Relaxed structures: In0.1875Al0.8125As0.8125Sb0.1875/AlAs on In0.1875Al0.8125As0.8125Sb0.1875(001)

Each layer is strained to the substrate's lattice, and an alloy is one quasirandom cell.

A superlattice of the two layers (Al43As43In5Sb5), relaxed in r2SCAN:
96
Lattice="8.2533 0 0 0 8.2533 0 0 0 33.9559" pbc="T T T"
Al 4.035 8.231 0.648
In 0.096 0.006 0.738
In 8.242 4.129 0.813
Al 4.125 4.159 0.763
As 2.182 4.155 2.257
As 6.063 4.164 2.3
As 2.213 8.234 2.272
Sb 6.068 8.241 2.265
Al 2.214 2.082 3.586
Al 6.027 2.163 3.71
Al 2.122 6.178 3.677
Al 6.148 6.119 3.798
Sb 0.03 2.006 5.033
As 0.043 6.234 5.045
As 4.076 2.102 5.191
As 4.092 6.156 5.183
Al 4.031 8.248 6.512
Al 4.101 4.135 6.619
Al 0.114 8.148 6.575
In 0.015 4.196 6.694
As 2.099 8.234 8.043
Sb 6.172 8.239 8.031
As 2.191 4.134 8.128
As 6.058 4.137 8.122
Al 2.109 2.063 9.446
Al 6.138 2.141 9.547
Al 2.118 6.183 9.462
Al 6.126 6.11 9.565
As 0.03 2.104 10.76
As 0.029 6.148 10.763
As 4.086 2.079 10.967
As 4.083 6.171 10.959
In 0.092 0.002 12.3
Al 4.038 8.235 12.304
In 0.034 4.123 12.419
Al 4.094 4.145 12.388
As 2.185 4.142 13.918
As 6.075 4.155 13.863
As 2.178 8.23 13.887
Sb 6.102 8.238 13.883
Al 2.199 2.055 15.23
Al 6.055 2.178 15.302
Al 2.108 6.188 15.311
Al 6.166 6.089 15.383
Sb 0.019 2.078 16.696
As 0.026 6.164 16.699
As 4.107 2.078 16.779
As 4.116 6.173 16.765
Al 4.132 8.242 18.128
Al 4.106 4.135 18.16
Al 0.028 4.22 18.203
Al -0.001 8.15 18.163
As 6.182 4.145 19.525
As 2.075 8.233 19.521
As 6.182 8.232 19.522
As 2.079 4.147 19.57
Al 2.061 2.054 20.891
Al 6.196 2.062 20.877
Al 2.083 6.2 20.931
Al 6.172 6.189 20.917
As 4.131 2.059 22.257
As 8.252 2.06 22.257
As 4.131 6.193 22.306
As 8.251 6.193 22.268
Al 8.251 0.002 23.634
Al 0 4.125 23.631
Al 4.127 4.116 23.647
Al 4.129 0.01 23.651
As 2.057 0.005 25.008
As 6.197 0.005 25.008
As 2.057 4.124 25.01
As 6.196 4.124 25.01
Al 2.055 2.063 26.382
Al 6.197 2.061 26.379
Al 2.056 6.192 26.377
Al 6.196 6.194 26.374
As 4.128 2.061 27.732
As 4.128 6.196 27.731
As 8.249 2.06 27.761
As 8.249 6.196 27.761
Al 4.124 0.002 29.106
Al 8.251 0.004 29.143
Al 4.133 4.128 29.087
Al 8.242 4.126 29.124
As 2.079 4.126 30.447
As 2.08 0.006 30.499
As 6.168 0.006 30.499
As 6.169 4.126 30.49
Al 2.092 2.094 31.846
Al 2.081 6.166 31.83
Al 6.152 2.068 31.875
Al 6.163 6.191 31.859
As 0.009 2.089 33.141
As 0.009 6.172 33.14
As 4.107 2.095 33.3
As 4.106 6.165 33.252
